Relaxed crystal structures

Pb2Ga4SiO10 (Fdd2), relaxed in r2SCAN:
{"group": "Fdd2", "cell": {"a": 16.447, "b": 19.414, "c": 6.98}, "sites": [["Pb", "16b", 0.0145, 0.1765, 0.13], ["Si", "8a", 0, 0, 0.8615], ["Ga", "16b", 0.1467, 0.2328, 0.4851], ["Ga", "16b", 0.039, 0.0949, 0.512], ["O", "16b", -0.0081, 0.0699, 0.7328], ["O", "16b", 0.0474, 0.1882, 0.4569], ["O", "16b", 0.1295, 0.047, 0.4205], ["O", "16b", 0.2239, 0.1703, 0.5495], ["O", "16b", 0.1676, 0.2585, 0.239]]}

Ba4Ga6O12Te (I-43m), relaxed in r2SCAN:
{"group": "I-43m", "cell": {"a": 9.845}, "sites": [["Ba", "8c", 0.2056, 0.2056, 0.2056], ["Ga", "12d", 0.25, 0.5, 0], ["Te", "2a", 0, 0, 0], ["O", "24g", 0.1607, 0.1607, 0.4715]]}

Ba4Ga5AlO12Te (I-4), relaxed in r2SCAN:
{"group": "I-4", "cell": {"a": 9.792, "c": 9.832}, "sites": [["Ba", "8g", 0.206, 0.2075, 0.2068], ["Al", "2c", 0, 0.5, 0.25], ["Ga", "2d", 0, 0.5, 0.75], ["Ga", "8g", 0.2479, 0.5003, 0.0009], ["Te", "2a", 0, 0, 0], ["O", "8g", 0.1622, 0.1615, 0.4741], ["O", "8g", 0.4727, 0.1624, 0.1624], ["O", "8g", 0.1521, 0.4764, 0.1588]]}

Ba2Sr2Ga3Al3O12Te (P23), relaxed in r2SCAN:
{"group": "P23", "cell": {"a": 9.626}, "sites": [["Ba", "4e", 0.2056, 0.2056, 0.2056], ["Sr", "4e", 0.7086, 0.7086, 0.7086], ["Ga", "6g", 0.2507, 0, 0.5], ["Al", "6h", 0.2507, 0.5, 0], ["Te", "1a", 0, 0, 0], ["Te", "1b", 0.5, 0.5, 0.5], ["O", "12j", 0.1554, 0.1612, 0.472], ["O", "12j", 0.6607, 0.655, 0.9649]]}

Ba2Sr2Ga5AlO12Te (C2), relaxed in r2SCAN:
{"group": "I2", "cell": {"a": 9.669, "b": 9.711, "c": 9.675, "beta": 90.4}, "sites": [["Ba", "4c", 0.2003, 0.205, 0.1976], ["Sr", "4c", 0.7945, 0.7999, 0.2092], ["Al", "2b", 0.5, 0.2569, 0], ["Ga", "2b", 0.5, 0.7577, 0], ["Ga", "4c", 0.5047, 0.008, 0.2485], ["Ga", "4c", 0.7519, 1.0069, 0.4967], ["Te", "2a", 0, 0.9761, 0], ["O", "4c", 0.1517, 0.4702, 0.1526], ["O", "4c", 0.1605, 0.1677, 0.4614], ["O", "4c", 0.4672, 0.1644, 0.1512], ["O", "4c", 0.8281, 0.5466, 0.1705], ["O", "4c", 0.5427, 0.8436, 0.1635], ["O", "4c", 0.8463, 0.8467, 0.463]]}

Ba3SrGa4Al2O12Te (Cm), relaxed in r2SCAN:
{"group": "Cm", "cell": {"a": 9.775, "b": 13.652, "c": 8.411, "beta": 125.38}, "sites": [["Sr", "2a", 0.4223, 0, 0.4244], ["Ba", "2a", 0.0008, 0, 0.5922], ["Ba", "4b", 0.7953, 0.2046, 0.0007], ["Te", "2a", 0.0264, 0, 0.026], ["Al", "4b", 0.4985, 0.2482, 0.4991], ["Ga", "4b", 0.3722, 0.1262, 0.7429], ["Ga", "4b", 0.6247, 0.1259, 0.255], ["O", "2a", 0.6334, 0, 0.3364], ["O", "4b", 0.4778, 0.1548, 0.6266], ["O", "2a", 0.3053, 0, 0.6646], ["O", "4b", 0.8444, 0.1611, 0.3777], ["O", "4b", 0.5276, 0.1586, -0.0006], ["O", "4b", 0.6809, 0.3112, 0.6772], ["O", "4b", -0.0061, 0.3146, 0.3156]]}

Ba3SrGa3Al3O12Te (R3), relaxed in r2SCAN:
{"group": "R3", "cell": {"a": 13.667, "c": 8.378}, "sites": [["Sr", "3a", 0, 0, 0.428], ["Te", "3a", 0, 0, 0.0281], ["Ba", "9b", 0.1383, 0.274, 0.8656], ["Ga", "9b", 0.0007, 0.248, 0.5002], ["Al", "9b", 0.9997, 0.7506, 0.4996], ["O", "9b", 0.1064, 0.2054, 0.5313], ["O", "9b", 0.215, 0.4244, 0.1037], ["O", "9b", 0.3191, 0.3087, 0.6807], ["O", "9b", 0.0052, 0.3193, 0.6867]]}

Ba3SrGa3Al3O12Te (R3c), relaxed in r2SCAN:
{"group": "R3c", "cell": {"a": 13.661, "c": 16.796}, "sites": [["Sr", "6a", 0, 0, 0.2135], ["Te", "6a", 0, 0, 0.0138], ["Ba", "18b", 0.8624, 0.7255, 0.9324], ["Ga", "18b", -0.0002, 0.7513, 0.25], ["Al", "18b", 0, 0.2478, 0.2501], ["O", "18b", 0.895, 0.7954, 0.2656], ["O", "18b", 0.7905, 0.5758, 0.0514], ["O", "18b", 0.6816, 0.6869, 0.8441], ["O", "18b", 1.0028, 0.6891, 0.8402]]}

Ba3SrGa3Al3O12Te (P1), relaxed in r2SCAN:
{"group": "P1", "cell": {"a": 8.367, "b": 8.36, "c": 8.375, "alpha": 109.47, "beta": 109.82, "gamma": 108.92}, "sites": [["Sr", "1a", 0.4274, 0.4251, 0.4287], ["Te", "1a", 0.0277, 0.0278, 0.028], ["Ba", "1a", 0.0042, 0.0029, 0.592], ["Ba", "1a", 0.0002, 0.5888, 0.0011], ["Ba", "1a", 0.5903, 0.0022, 0.0017], ["Ga", "1a", 0.5004, 0.7517, 0.2558], ["Ga", "1a", 0.7499, 0.4986, 0.2531], ["Ga", "1a", 0.25, 0.4994, 0.745], ["Al", "1a", 0.7468, 0.2502, 0.5012], ["Al", "1a", 0.5002, 0.2471, 0.7442], ["Al", "1a", 0.2539, 0.7509, 0.5006], ["O", "1a", 0.6378, 0.6372, 0.34], ["O", "1a", 0.6316, 0.314, 0.6315], ["O", "1a", 0.3276, 0.638, 0.6311], ["O", "1a", 0.3206, 0.3134, 0.6776], ["O", "1a", 0.3099, 0.6775, 0.316], ["O", "1a", 0.6772, 0.3114, 0.3191], ["O", "1a", 0.3676, 0.6884, 0.0003], ["O", "1a", 0.6744, 0.3662, -0.0063], ["O", "1a", 0.3744, -0.0003, 0.672], ["O", "1a", 0.686, 0.0064, 0.3758], ["O", "1a", -0.0056, 0.3686, 0.6769], ["O", "1a", 0.0067, 0.6827, 0.3756]]}
